Relaxed structures from a DFT study of GaMe3 adsorbed on fluorinated bixbyite In2O3(111), with 10.1 F per nm²

They can include metastable forms and reference structures, such as a clean host or a free molecule. Learned potentials proposed many of the starting structures, and made any amorphous part.

A slab (C3F18GaH9In48O63), relaxed in r2SCAN+rVV10 with the first 40 atoms held:
142
Lattice="14.3236 0 0 -7.1618 12.4046 0 0 0 30" pbc="T T F"
O -0.072 6.263 5
O 1.769 9.211 5
O -1.705 9.331 5
O 3.417 6.011 5.369
O -3.668 6.436 5.37
O 0.243 12.359 5.369
O 10.505 0.03 5.508
O 8.788 2.981 5.468
O 1.933 3.287 5.507
O 5.347 3.3 5.468
O 7.343 6.12 5.468
O 9.039 9.083 5.508
In -0.003 8.268 5.784
In 6.966 1.944 5.857
In 9.152 5.06 5.857
In 5.36 5.396 5.857
In -1.804 5.543 5.966
In 3.259 8.071 5.965
In -1.462 11.191 5.966
In 10.611 2.016 6.104
In 3.6 2.203 6.105
In 1.517 5.307 6.093
In 7.268 8.181 6.105
In -3.327 8.433 6.094
In 1.802 11.065 6.093
In 0.326 2.225 6.333
In -5.4 11.005 6.333
In 5.066 11.575 6.333
O 1.904 0.682 6.372
O 12.775 1.308 6.37
O 6.798 10.41 6.373
O 5.116 0.781 6.595
O 11.085 4.04 6.595
O 5.277 7.579 6.595
O -0.346 4.232 6.854
O 3.665 9.989 6.854
O -3.326 10.585 6.854
O 1.596 7.308 7.069
O -1.633 7.364 7.07
O 0.03 10.133 7.069
O 7.228 2.216 7.928
O 5.42 5.04 7.95
O 8.802 5.144 7.925
O 10.544 1.83 8.216
O 3.443 2.396 8.231
O 7.46 8.187 8.23
O -3.924 8.281 8.347
O 1.979 11.612 8.336
O 1.935 4.901 8.422
O 0.3 2.006 8.493
O -5.618 11.124 8.469
O 5.303 11.686 8.461
In 2.044 0.833 8.809
In 5.339 1.296 8.782
In 12.573 1.359 8.777
In 10.516 4.044 8.759
In 5.605 7.098 8.789
In 6.856 10.205 8.818
In 7.13 4.076 8.979
In 0.027 4.18 9.005
In -3.595 10.291 8.965
In 3.548 10.331 8.965
In 8.722 1.154 9.08
In 8.931 6.947 9.116
In 1.79 6.977 9.126
In -2.058 7.392 9.12
In 0.248 10.463 9.131
In 3.814 4.281 9.229
O 5.174 9.065 9.51
O -3.264 12.323 9.456
O 6.857 0.079 9.611
O -1.934 3.42 9.561
O -0.272 6.328 9.61
O -1.606 9.476 9.563
O 1.81 9.04 9.729
O 10.791 5.932 9.785
O 3.824 6.494 9.768
O 8.909 3.26 9.95
O 7.093 5.934 9.934
O 5.492 3.064 10.006
O 1.713 0.773 10.885
O 12.686 0.928 10.867
O 7.156 10.47 10.951
O 3.674 10.794 11.032
O -3.855 10.181 11.123
O 9.043 0.843 11.152
O 0.199 4.024 11.173
O 8.825 7.563 11.184
F 1.737 6.391 11.329
O 3.496 4.275 11.372
O -2.001 7.496 11.529
O 0.132 10.543 11.532
F 5.866 7.445 11.571
In -1.601 2.949 11.692
In -1.767 9.531 11.733
In 5.312 9.541 11.729
In -3.723 12.28 11.68
In 0.04 0.044 11.834
In 7.12 0.196 11.8
In -0.342 6.195 11.792
O 5.188 0.912 11.875
In 1.984 9.568 11.914
In 9.092 2.98 12.044
F 7.039 3.894 11.966
In 7.463 6.031 12.012
In 3.837 6.4 11.971
In 10.563 6.489 11.956
In 10.867 0.211 12.051
In 5.032 2.986 12.235
In 8.754 9.419 12.152
F -2.136 4.974 12.338
O 3.617 8.418 12.443
O 9.267 5.026 12.507
F 0.364 8.143 12.55
O 10.978 2.248 12.604
In 1.767 3.866 12.559
F -0.158 1.91 12.953
F 2.68 2.126 13.042
F -5.466 11.457 12.996
F 5.479 11.62 12.951
F -2.281 10.962 13.092
F 7.749 1.719 13.188
F 5.55 5.649 13.216
F -4.075 8.285 13.245
F 6.92 9.289 13.199
F 2.338 11.322 13.202
F 0.307 5.143 13.495
F 2.87 5.401 13.602
F 7.649 6.919 13.918
C 5.099 2.953 14.387
H 4.74 1.969 14.682
H 6.128 3.086 14.7
H 4.455 3.727 14.799
H 5.251 8.702 14.931
H 3.947 7.501 15.033
Ga 6.214 6.372 15.072
H 7.775 4.405 15.43
C 4.933 7.776 15.409
C 7.156 5.018 16.085
H 4.854 7.943 16.484
H 6.498 4.378 16.668
H 7.822 5.553 16.768

A slab (C3F18GaH9In48O63), relaxed in r2SCAN+rVV10 with the first 40 atoms held:
142
Lattice="14.3236 0 0 -7.1618 12.4046 0 0 0 30" pbc="T T F"
O -0.072 6.263 5
O 1.769 9.211 5
O -1.705 9.331 5
O 3.417 6.011 5.369
O -3.668 6.436 5.37
O 0.243 12.359 5.369
O 10.505 0.03 5.508
O 8.788 2.981 5.468
O 1.933 3.287 5.507
O 5.347 3.3 5.468
O 7.343 6.12 5.468
O 9.039 9.083 5.508
In -0.003 8.268 5.784
In 6.966 1.944 5.857
In 9.152 5.06 5.857
In 5.36 5.396 5.857
In -1.804 5.543 5.966
In 3.259 8.071 5.965
In -1.462 11.191 5.966
In 10.611 2.016 6.104
In 3.6 2.203 6.105
In 1.517 5.307 6.093
In 7.268 8.181 6.105
In -3.327 8.433 6.094
In 1.802 11.065 6.093
In 0.326 2.225 6.333
In -5.4 11.005 6.333
In 5.066 11.575 6.333
O 1.904 0.682 6.372
O 12.775 1.308 6.37
O 6.798 10.41 6.373
O 5.116 0.781 6.595
O 11.085 4.04 6.595
O 5.277 7.579 6.595
O -0.346 4.232 6.854
O 3.665 9.989 6.854
O -3.326 10.585 6.854
O 1.596 7.308 7.069
O -1.633 7.364 7.07
O 0.03 10.133 7.069
O 7.228 2.216 7.928
O 5.419 5.039 7.95
O 8.802 5.144 7.925
O 10.544 1.83 8.216
O 3.443 2.396 8.231
O 7.46 8.187 8.23
O -3.924 8.28 8.347
O 1.98 11.612 8.336
O 1.935 4.901 8.422
O 0.3 2.006 8.493
O -5.618 11.124 8.469
O 5.304 11.685 8.461
In 2.044 0.832 8.809
In 5.338 1.296 8.782
In 12.573 1.358 8.778
In 10.516 4.044 8.759
In 5.604 7.098 8.789
In 6.856 10.205 8.819
In 7.13 4.075 8.979
In 0.027 4.18 9.004
In -3.595 10.291 8.965
In 3.548 10.331 8.965
In 8.722 1.154 9.08
In 8.931 6.947 9.116
In 1.79 6.977 9.126
In -2.058 7.392 9.12
In 0.248 10.462 9.132
In 3.814 4.281 9.229
O 5.174 9.065 9.511
O -3.264 12.322 9.456
O 6.857 0.078 9.611
O -1.934 3.42 9.561
O -0.272 6.328 9.61
O -1.607 9.475 9.563
O 1.81 9.04 9.729
O 10.791 5.932 9.785
O 3.824 6.494 9.768
O 8.909 3.26 9.95
O 7.093 5.933 9.934
O 5.492 3.064 10.006
O 1.712 0.772 10.885
O 12.686 0.927 10.867
O 7.156 10.47 10.951
O 3.674 10.793 11.033
O -3.856 10.18 11.124
O 9.043 0.842 11.152
O 0.199 4.024 11.173
O 8.825 7.562 11.185
F 1.737 6.391 11.33
O 3.495 4.274 11.372
O -2.001 7.495 11.53
O 0.133 10.543 11.532
F 5.865 7.443 11.573
In -1.601 2.948 11.692
In -1.768 9.531 11.734
In 5.312 9.54 11.73
In -3.723 12.28 11.681
In 0.039 0.043 11.834
In 7.12 0.195 11.8
In -0.342 6.194 11.792
O 5.188 0.911 11.874
In 1.984 9.567 11.915
In 9.093 2.979 12.044
F 7.041 3.891 11.965
In 7.463 6.03 12.011
In 3.836 6.399 11.973
In 10.562 6.488 11.956
In 10.867 0.21 12.052
In 5.031 2.985 12.234
In 8.753 9.418 12.153
F -2.136 4.973 12.338
O 3.617 8.417 12.445
O 9.267 5.025 12.506
O 10.978 2.248 12.604
In 1.766 3.863 12.558
F 0.364 8.143 12.55
F -0.156 1.911 12.952
F 2.68 2.123 13.041
F -5.466 11.456 12.996
F 5.479 11.62 12.952
F -2.282 10.962 13.092
F 7.75 1.717 13.188
F 5.552 5.641 13.212
F -4.076 8.284 13.246
F 6.919 9.288 13.2
F 2.338 11.321 13.203
F 0.307 5.141 13.494
F 2.869 5.398 13.602
F 7.648 6.917 13.918
C 5.096 2.949 14.386
H 4.743 1.963 14.679
H 6.123 3.088 14.701
H 4.448 3.72 14.798
H 5.198 8.651 14.899
Ga 6.222 6.348 15.073
H 3.932 7.422 15.094
H 7.796 4.385 15.405
C 4.924 7.735 15.42
C 7.184 4.996 16.069
H 4.886 7.936 16.491
H 6.539 4.353 16.663
H 7.859 5.533 16.741

A slab (C3F18GaH9In48O63), relaxed in r2SCAN+rVV10 with the first 40 atoms held:
142
Lattice="14.3236 0 0 -7.1618 12.4046 0 0 0 30" pbc="T T F"
O -0.072 6.263 5
O 1.769 9.211 5
O -1.705 9.331 5
O 3.417 6.011 5.369
O -3.668 6.436 5.37
O 0.243 12.359 5.369
O 10.505 0.03 5.508
O 8.788 2.981 5.468
O 1.933 3.287 5.507
O 5.347 3.3 5.468
O 7.343 6.12 5.468
O 9.039 9.083 5.508
In -0.003 8.268 5.784
In 6.966 1.944 5.857
In 9.152 5.06 5.857
In 5.36 5.396 5.857
In -1.804 5.543 5.966
In 3.259 8.071 5.965
In -1.462 11.191 5.966
In 10.611 2.016 6.104
In 3.6 2.203 6.105
In 1.517 5.307 6.093
In 7.268 8.181 6.105
In -3.327 8.433 6.094
In 1.802 11.065 6.093
In 0.326 2.225 6.333
In -5.4 11.005 6.333
In 5.066 11.575 6.333
O 1.904 0.682 6.372
O 12.775 1.308 6.37
O 6.798 10.41 6.373
O 5.116 0.781 6.595
O 11.085 4.04 6.595
O 5.277 7.579 6.595
O -0.346 4.232 6.854
O 3.665 9.989 6.854
O -3.326 10.585 6.854
O 1.596 7.308 7.069
O -1.633 7.364 7.07
O 0.03 10.133 7.069
O 7.239 2.199 7.935
O 5.43 5.046 7.941
O 8.8 5.136 7.919
O 10.539 1.809 8.225
O 3.452 2.379 8.224
O 7.462 8.177 8.23
O -3.925 8.274 8.344
O 1.919 4.908 8.375
O 1.981 11.628 8.38
O 0.307 2.003 8.498
O -5.617 11.126 8.478
O 5.31 11.678 8.463
In 10.519 4.033 8.743
In 2.051 0.832 8.819
In 5.353 1.298 8.784
In 12.576 1.348 8.775
In 5.612 7.084 8.803
In 6.859 10.194 8.826
In 7.144 4.077 8.955
In 0.022 4.187 8.988
In -3.588 10.278 8.964
In 3.554 10.319 8.969
In 8.929 6.935 9.116
In 1.778 6.984 9.12
In -2.061 7.39 9.117
In 0.26 10.484 9.148
In 8.726 1.155 9.169
In 3.79 4.278 9.172
O -3.254 12.31 9.448
O -1.937 3.406 9.544
O 5.18 9.05 9.513
O -0.274 6.332 9.596
O -1.589 9.476 9.56
O 6.862 0.114 9.679
O 1.829 9.04 9.722
O 10.791 5.917 9.767
O 3.81 6.459 9.751
O 8.927 3.236 9.943
O 5.502 3.109 9.977
O 7.116 5.916 9.952
O 1.745 0.81 10.917
O 12.728 0.927 10.876
O 7.162 10.46 10.96
O 3.709 10.798 11.03
O 0.156 4.066 11.149
O -3.839 10.142 11.124
O 3.278 4.112 11.236
O 8.822 7.576 11.168
O 9.02 0.877 11.339
F 1.711 6.45 11.335
O -2.026 7.475 11.501
O 0.188 10.567 11.497
F 5.79 7.43 11.566
In -1.572 2.951 11.665
In -1.671 9.492 11.729
In -3.721 12.214 11.662
In 0.068 0.029 11.817
In -0.361 6.185 11.785
In 5.316 9.514 11.757
In 7.046 0.225 11.892
O 5.092 0.953 11.883
In 3.8 6.358 11.918
In 10.536 6.472 11.933
In 2.002 9.573 11.926
In 9.228 2.978 12.03
In 10.9 0.174 12.107
In 4.889 2.994 12.088
In 7.425 6.116 12.051
F 7.154 2.696 12.232
In 8.772 9.407 12.161
F 5.529 5.055 12.294
F -2.175 4.966 12.353
O 9.188 4.998 12.367
O 3.599 8.383 12.433
F 0.27 8.177 12.535
O 11.075 2.22 12.627
In 1.683 3.748 12.557
F 0.02 2.016 12.91
F -2.218 10.968 13.024
F -5.453 11.448 12.998
F 5.551 11.631 12.973
F 2.885 2.219 13.165
F 6.949 9.173 13.173
F -4.117 8.208 13.265
F 2.524 11.221 13.275
F 0.339 5.144 13.48
F 2.98 5.254 13.511
F 7.307 0.44 13.924
H 5.282 1.877 13.974
F 7.234 6.459 13.973
H 6.03 3.614 14.11
H 9.505 2.127 14.528
H 8.612 3.703 14.462
C 5.507 2.772 14.56
C 8.791 2.786 15.038
H 4.663 3.074 15.17
Ga 7.118 1.815 15.407
H 9.309 3.114 15.943
H 5.833 0.056 16.715
C 6.722 0.652 16.922
H 0.397 12.383 17.113
H 6.54 1.24 17.823

A slab (C3F18GaH9In48O63), relaxed in r2SCAN+rVV10 with the first 40 atoms held:
142
Lattice="14.3236 0 0 -7.1618 12.4046 0 0 0 30" pbc="T T F"
O -0.072 6.263 5
O 1.769 9.211 5
O -1.705 9.331 5
O 3.417 6.011 5.369
O -3.668 6.436 5.37
O 0.243 12.359 5.369
O 10.505 0.03 5.508
O 8.788 2.981 5.468
O 1.933 3.287 5.507
O 5.347 3.3 5.468
O 7.343 6.12 5.468
O 9.039 9.083 5.508
In -0.003 8.268 5.784
In 6.966 1.944 5.857
In 9.152 5.06 5.857
In 5.36 5.396 5.857
In -1.804 5.543 5.966
In 3.259 8.071 5.965
In -1.462 11.191 5.966
In 10.611 2.016 6.104
In 3.6 2.203 6.105
In 1.517 5.307 6.093
In 7.268 8.181 6.105
In -3.327 8.433 6.094
In 1.802 11.065 6.093
In 0.326 2.225 6.333
In -5.4 11.005 6.333
In 5.066 11.575 6.333
O 1.904 0.682 6.372
O 12.775 1.308 6.37
O 6.798 10.41 6.373
O 5.116 0.781 6.595
O 11.085 4.04 6.595
O 5.277 7.579 6.595
O -0.346 4.232 6.854
O 3.665 9.989 6.854
O -3.326 10.585 6.854
O 1.596 7.308 7.069
O -1.633 7.364 7.07
O 0.03 10.133 7.069
O 7.228 2.216 7.928
O 5.419 5.039 7.95
O 8.802 5.144 7.925
O 10.544 1.83 8.216
O 3.443 2.396 8.231
O 7.46 8.187 8.23
O -3.924 8.28 8.347
O 1.98 11.612 8.336
O 1.935 4.901 8.422
O 0.3 2.006 8.493
O -5.618 11.124 8.469
O 5.303 11.685 8.461
In 2.044 0.833 8.809
In 5.339 1.296 8.782
In 12.573 1.359 8.778
In 10.516 4.044 8.759
In 5.604 7.098 8.789
In 6.856 10.205 8.819
In 7.13 4.076 8.98
In 0.027 4.18 9.004
In -3.595 10.291 8.965
In 3.548 10.331 8.966
In 8.723 1.154 9.08
In 8.93 6.947 9.116
In 1.79 6.977 9.126
In -2.058 7.392 9.12
In 0.248 10.462 9.131
In 3.814 4.281 9.229
O 5.174 9.065 9.511
O -3.264 12.322 9.456
O 6.857 0.079 9.611
O -1.934 3.42 9.561
O -0.273 6.328 9.61
O -1.606 9.475 9.563
O 1.811 9.04 9.729
O 10.791 5.932 9.785
O 3.824 6.494 9.768
O 8.909 3.26 9.95
O 7.093 5.934 9.934
O 5.492 3.064 10.006
O 1.713 0.772 10.885
O 12.686 0.928 10.867
O 7.156 10.47 10.951
O 3.674 10.793 11.033
O -3.855 10.18 11.124
O 9.043 0.842 11.152
O 0.199 4.024 11.172
O 8.825 7.563 11.185
F 1.737 6.392 11.33
O 3.495 4.274 11.372
O -2.001 7.495 11.529
O 0.133 10.543 11.531
F 5.865 7.444 11.572
In -1.601 2.949 11.692
In -1.767 9.531 11.734
In 5.312 9.54 11.73
In -3.723 12.28 11.681
In 0.04 0.043 11.834
In 7.12 0.195 11.8
In -0.342 6.194 11.792
O 5.188 0.911 11.874
In 1.984 9.567 11.914
In 9.092 2.98 12.044
F 7.039 3.894 11.966
In 7.462 6.031 12.012
In 3.836 6.399 11.972
In 10.562 6.488 11.956
In 10.867 0.211 12.052
In 5.031 2.985 12.234
In 8.754 9.418 12.152
F -2.136 4.973 12.338
O 3.617 8.418 12.444
O 9.267 5.026 12.507
F 0.363 8.143 12.55
O 10.978 2.248 12.604
In 1.766 3.862 12.559
F -0.155 1.912 12.952
F 2.682 2.124 13.042
F -5.466 11.457 12.996
F 5.479 11.621 12.952
F -2.28 10.962 13.092
F 7.748 1.719 13.187
F 5.549 5.649 13.218
F -4.076 8.285 13.246
F 6.92 9.288 13.199
F 2.338 11.322 13.203
F 0.306 5.141 13.494
F 2.868 5.398 13.602
F 7.649 6.917 13.92
C 5.1 2.953 14.386
H 4.753 1.965 14.682
H 6.127 3.1 14.699
H 4.446 3.72 14.797
H 5.254 8.704 14.942
H 3.947 7.507 15.038
Ga 6.212 6.371 15.073
H 7.774 4.403 15.442
C 4.934 7.776 15.415
C 7.152 5.02 16.091
H 4.856 7.938 16.491
H 6.494 4.382 16.676
H 7.816 5.557 16.773

A slab (C3F18GaH9In48O63), relaxed in r2SCAN+rVV10 with the first 40 atoms held:
142
Lattice="14.3236 0 0 -7.1618 12.4046 0 0 0 30" pbc="T T F"
O -0.072 6.263 5
O 1.769 9.211 5
O -1.705 9.331 5
O 3.417 6.011 5.369
O -3.668 6.436 5.37
O 0.243 12.359 5.369
O 10.505 0.03 5.508
O 8.788 2.981 5.468
O 1.933 3.287 5.507
O 5.347 3.3 5.468
O 7.343 6.12 5.468
O 9.039 9.083 5.508
In -0.003 8.268 5.784
In 6.966 1.944 5.857
In 9.152 5.06 5.857
In 5.36 5.396 5.857
In -1.804 5.543 5.966
In 3.259 8.071 5.965
In -1.462 11.191 5.966
In 10.611 2.016 6.104
In 3.6 2.203 6.105
In 1.517 5.307 6.093
In 7.268 8.181 6.105
In -3.327 8.433 6.094
In 1.802 11.065 6.093
In 0.326 2.225 6.333
In -5.4 11.005 6.333
In 5.066 11.575 6.333
O 1.904 0.682 6.372
O 12.775 1.308 6.37
O 6.798 10.41 6.373
O 5.116 0.781 6.595
O 11.085 4.04 6.595
O 5.277 7.579 6.595
O -0.346 4.232 6.854
O 3.665 9.989 6.854
O -3.326 10.585 6.854
O 1.596 7.308 7.069
O -1.633 7.364 7.07
O 0.03 10.133 7.069
O 7.239 2.193 7.918
O 5.428 5.048 7.931
O 8.794 5.149 7.927
O 10.558 1.81 8.214
O 3.434 2.376 8.217
O 7.467 8.172 8.239
O 1.98 11.607 8.349
O 1.905 4.918 8.367
O -3.934 8.281 8.362
O 0.315 1.997 8.507
O -5.604 11.148 8.49
O 5.313 11.674 8.47
In 5.358 1.286 8.736
In 12.586 1.347 8.786
In 10.511 4.032 8.767
In 5.607 7.089 8.791
In 6.872 10.197 8.829
In 2.059 0.844 8.864
In 7.154 4.071 8.94
In 0.011 4.186 8.991
In -3.577 10.286 8.973
In 3.564 10.321 8.976
In 8.738 1.146 9.097
In 3.772 4.299 9.126
In 1.76 6.993 9.119
In -2.083 7.374 9.124
In 0.253 10.479 9.142
In 8.927 6.934 9.163
O 5.198 9.045 9.539
O -3.224 12.327 9.494
O -1.939 3.398 9.556
O -0.288 6.327 9.597
O -1.583 9.461 9.571
O 6.849 0.106 9.669
O 3.803 6.485 9.742
O 1.825 9.055 9.729
O 10.778 5.911 9.788
O 5.468 3.094 9.897
O 8.903 3.217 9.937
O 7.061 5.894 9.96
O 12.79 0.935 10.892
O 1.837 0.868 10.994
O 7.194 10.47 10.956
O 3.737 10.782 11.047
O 0.177 4.051 11.143
O -3.821 10.17 11.126
O 9.095 0.806 11.159
O 3.298 4.183 11.21
O 8.802 7.512 11.229
F 1.69 6.488 11.318
O -2.049 7.452 11.517
O 0.169 10.565 11.526
In -1.575 2.947 11.686
F 5.825 7.375 11.679
In -1.7 9.467 11.741
In -3.609 12.242 11.692
In 0.128 0.036 11.839
In -0.374 6.175 11.79
In 5.343 9.495 11.761
In 7.145 0.208 11.862
In 3.773 6.385 11.921
In 2.002 9.573 11.918
O 5.224 1.038 12.045
In 4.926 3.068 11.966
F 7.03 3.512 12.023
In 7.388 5.903 12.042
In 10.521 6.446 12.026
In 10.925 0.176 12.088
In 9.125 2.873 12.058
In 8.771 9.393 12.145
F -2.165 4.939 12.326
O 9.212 4.921 12.362
O 3.604 8.401 12.444
F 0.252 8.185 12.533
O 11.044 2.207 12.621
In 1.7 3.762 12.562
F 5.375 5.128 12.678
F 0.111 2.048 12.93
F -2.176 11.019 13.005
F -5.414 11.45 12.998
F 5.574 11.657 12.973
F -4.038 8.349 13.234
F 6.944 9.24 13.193
F 2.405 11.284 13.223
F 7.93 1.511 13.326
F 3.165 2.468 13.255
F 0.28 5.111 13.478
F 2.841 5.343 13.499
F 7.624 6.681 13.913
H 10.56 4.813 14.561
H -3.765 6.626 14.608
H 7.535 3.496 14.665
C 10.324 5.701 15.152
H 6.206 4.443 15.36
C 7.254 4.158 15.49
Ga 8.374 5.775 15.592
H 10.964 5.706 16.037
H 7.321 3.563 16.404
H 8.409 8.152 16.561
C 7.912 7.228 16.86
H 6.833 7.382 16.867
H 8.243 6.958 17.865

A slab (C3F18GaH9In48O63), relaxed in r2SCAN+rVV10 with the first 40 atoms held:
142
Lattice="14.3236 0 0 -7.1618 12.4046 0 0 0 30" pbc="T T F"
O -0.072 6.263 5
O 1.769 9.211 5
O -1.705 9.331 5
O 3.417 6.011 5.369
O -3.668 6.436 5.37
O 0.243 12.359 5.369
O 10.505 0.03 5.508
O 8.788 2.981 5.468
O 1.933 3.287 5.507
O 5.347 3.3 5.468
O 7.343 6.12 5.468
O 9.039 9.083 5.508
In -0.003 8.268 5.784
In 6.966 1.944 5.857
In 9.152 5.06 5.857
In 5.36 5.396 5.857
In -1.804 5.543 5.966
In 3.259 8.071 5.965
In -1.462 11.191 5.966
In 10.611 2.016 6.104
In 3.6 2.203 6.105
In 1.517 5.307 6.093
In 7.268 8.181 6.105
In -3.327 8.433 6.094
In 1.802 11.065 6.093
In 0.326 2.225 6.333
In -5.4 11.005 6.333
In 5.066 11.575 6.333
O 1.904 0.682 6.372
O 12.775 1.308 6.37
O 6.798 10.41 6.373
O 5.116 0.781 6.595
O 11.085 4.04 6.595
O 5.277 7.579 6.595
O -0.346 4.232 6.854
O 3.665 9.989 6.854
O -3.326 10.585 6.854
O 1.596 7.308 7.069
O -1.633 7.364 7.07
O 0.03 10.133 7.069
O 7.253 2.209 7.911
O 5.385 5.046 7.948
O 8.805 5.152 7.915
O 10.549 1.823 8.215
O 3.434 2.365 8.218
O 7.46 8.195 8.229
O 1.972 11.627 8.343
O 1.908 4.908 8.397
O -3.927 8.278 8.355
O 0.311 1.996 8.516
O -5.608 11.144 8.493
O 5.313 11.674 8.46
In 5.345 1.293 8.727
In 12.575 1.351 8.78
In 10.519 4.038 8.759
In 5.589 7.091 8.786
In 6.862 10.198 8.83
In 2.053 0.848 8.887
In 7.145 4.09 8.927
In 0.033 4.164 9.041
In -3.581 10.28 8.966
In 3.556 10.331 8.964
In 8.728 1.172 9.1
In 8.922 6.949 9.131
In 1.75 6.988 9.117
In -2.069 7.378 9.121
In 0.254 10.5 9.133
In 3.751 4.255 9.228
O 5.176 9.052 9.538
O -3.23 12.312 9.495
O -1.932 3.409 9.563
O -0.287 6.313 9.601
O -1.575 9.467 9.558
O 6.832 0.124 9.656
O 1.819 9.058 9.729
O 10.774 5.921 9.783
O 3.788 6.47 9.768
O 5.516 3.072 9.898
O 7.098 5.944 9.9
O 8.916 3.274 9.954
O 12.705 0.911 10.861
O 1.793 0.794 11.004
O 7.186 10.466 10.971
O 3.693 10.831 11.012
O -3.815 10.114 11.125
O 9.045 0.858 11.161
O 3.164 3.742 11.215
O 8.782 7.519 11.221
O 0.153 4.045 11.254
F 1.712 6.485 11.306
O -2.037 7.46 11.503
O 0.161 10.621 11.505
In -1.604 2.939 11.703
F 5.891 7.527 11.68
In -1.651 9.467 11.724
In -3.639 12.187 11.669
In 0.065 0.028 11.843
In 7.098 0.255 11.847
In -0.367 6.171 11.787
In 5.351 9.598 11.785
F 5.306 5.204 11.893
In 3.784 6.62 11.899
In 1.993 9.661 11.902
In 4.984 3.062 11.978
F 7.087 3.616 12.001
In 7.383 5.944 11.985
In 10.531 6.45 11.959
In 10.882 0.223 12.055
O 5.145 1.004 12.083
In 9.108 2.943 12.078
In 8.789 9.389 12.162
F -2.189 4.958 12.384
O 9.201 5.014 12.517
F 0.266 8.249 12.47
O 3.618 8.561 12.518
O 10.993 2.24 12.626
In 1.709 3.776 12.743
F -0.29 1.778 13.004
F -2.2 10.959 13.02
F -5.402 11.42 13.011
F 5.497 11.564 12.951
F 7.017 9.209 13.249
F 2.377 11.357 13.22
F 7.85 1.569 13.305
F -4.123 8.196 13.296
F 3.05 5.466 13.402
F 0.358 5.378 13.526
F 5.249 3.451 14.015
F 6.723 6.01 13.952
H 2.323 1.468 14.093
C 2.179 2.504 14.402
H 3.077 2.885 14.881
H 8.664 4.1 14.886
H 1.331 2.543 15.082
Ga 6.222 4.62 15.253
H 7.814 2.652 15.472
C 7.913 3.73 15.588
H 3.991 5.745 15.579
C 4.794 5.454 16.255
H 8.267 3.946 16.597
H 5.162 6.339 16.776
H 4.391 4.763 16.998

A slab (C3F18GaH9In48O63), relaxed in r2SCAN+rVV10 with the first 40 atoms held:
142
Lattice="14.3236 0 0 -7.1618 12.4046 0 0 0 30" pbc="T T F"
O -0.072 6.263 5
O 1.769 9.211 5
O -1.705 9.331 5
O 3.417 6.011 5.369
O -3.668 6.436 5.37
O 0.243 12.359 5.369
O 10.505 0.03 5.508
O 8.788 2.981 5.468
O 1.933 3.287 5.507
O 5.347 3.3 5.468
O 7.343 6.12 5.468
O 9.039 9.083 5.508
In -0.003 8.268 5.784
In 6.966 1.944 5.857
In 9.152 5.06 5.857
In 5.36 5.396 5.857
In -1.804 5.543 5.966
In 3.259 8.071 5.965
In -1.462 11.191 5.966
In 10.611 2.016 6.104
In 3.6 2.203 6.105
In 1.517 5.307 6.093
In 7.268 8.181 6.105
In -3.327 8.433 6.094
In 1.802 11.065 6.093
In 0.326 2.225 6.333
In -5.4 11.005 6.333
In 5.066 11.575 6.333
O 1.904 0.682 6.372
O 12.775 1.308 6.37
O 6.798 10.41 6.373
O 5.116 0.781 6.595
O 11.085 4.04 6.595
O 5.277 7.579 6.595
O -0.346 4.232 6.854
O 3.665 9.989 6.854
O -3.326 10.585 6.854
O 1.596 7.308 7.069
O -1.633 7.364 7.07
O 0.03 10.133 7.069
O 7.233 2.219 7.918
O 5.424 5.053 7.932
O 8.786 5.149 7.927
O 10.573 1.807 8.232
O 3.416 2.362 8.236
O 7.461 8.186 8.249
O 1.969 11.64 8.312
O 1.91 4.919 8.361
O -3.941 8.272 8.353
O 0.314 1.99 8.529
O -5.6 11.139 8.519
O 5.335 11.669 8.49
In 5.341 1.295 8.739
In 10.523 4.004 8.765
In 5.606 7.104 8.772
In 12.603 1.313 8.894
In 7.144 4.086 8.948
In 6.898 10.211 8.925
In 3.543 10.328 8.938
In 2.033 0.837 8.971
In 0.009 4.179 8.992
In -3.55 10.286 8.956
In 8.729 1.168 9.098
In 3.765 4.301 9.127
In 8.918 6.932 9.142
In 1.758 6.995 9.107
In -2.084 7.379 9.105
In 0.259 10.512 9.12
O -0.287 6.332 9.547
O 5.199 9.061 9.546
O -1.555 9.456 9.506
O -3.226 12.325 9.521
O -1.936 3.362 9.61
O 6.844 0.142 9.662
O 3.817 6.505 9.732
O 1.82 9.051 9.674
O 10.775 5.887 9.763
O 5.456 3.108 9.906
O 8.899 3.259 9.956
O 7.029 5.912 9.982
O 12.866 0.879 11.042
O 3.622 10.823 10.956
O 1.813 0.739 11.098
O 0.192 4.124 11.127
O -3.713 10.084 11.085
O 7.196 10.393 11.135
O 9.078 0.852 11.163
O 3.287 4.234 11.22
O 8.802 7.48 11.224
F 1.692 6.56 11.305
O -2.053 7.442 11.439
O 0.182 10.592 11.418
In -0.382 6.193 11.727
In -1.63 9.449 11.675
In 5.257 9.543 11.71
In -3.561 12.187 11.725
In -1.518 2.934 11.751
F 5.902 7.479 11.841
In 7.152 0.215 11.876
In 3.784 6.417 11.892
In 10.542 6.387 11.938
In 1.977 9.593 11.856
In 4.904 3.079 11.966
F 7.024 3.549 12.047
In 10.896 0.166 12.093
O 5.23 1.052 12.065
In 9.128 2.889 12.075
In 7.398 5.901 12.052
In 8.909 9.359 12.134
In -6.984 12.398 12.223
F -2.162 4.942 12.373
O 3.573 8.423 12.393
O 9.212 4.938 12.489
F 0.201 8.249 12.49
O 11.042 2.204 12.626
In 1.701 3.9 12.623
F 5.374 5.164 12.649
F -2.03 11.004 12.966
F 0.123 2.555 13.15
F -4.918 11.198 13.117
F 5.084 11.192 13.076
F 2.232 11.32 13.161
F 7.915 1.549 13.343
F 3.209 2.6 13.307
F -4.033 8.117 13.275
F 0.324 5.347 13.473
F 2.886 5.449 13.531
F 7.277 9.146 13.504
F 7.414 6.514 14.05
C 0.032 0.058 14.368
H 0.921 0.564 14.736
H 13.46 0.6 14.658
H 7.153 11.436 14.721
H 4.638 7.127 14.93
H 4.607 8.895 14.877
Ga 6.995 8.053 15.133
C 5.071 8.033 15.358
H 9.47 8.265 15.559
C 8.583 8.398 16.179
H 4.812 8.061 16.418
H 8.572 9.418 16.564
H 8.641 7.715 17.027
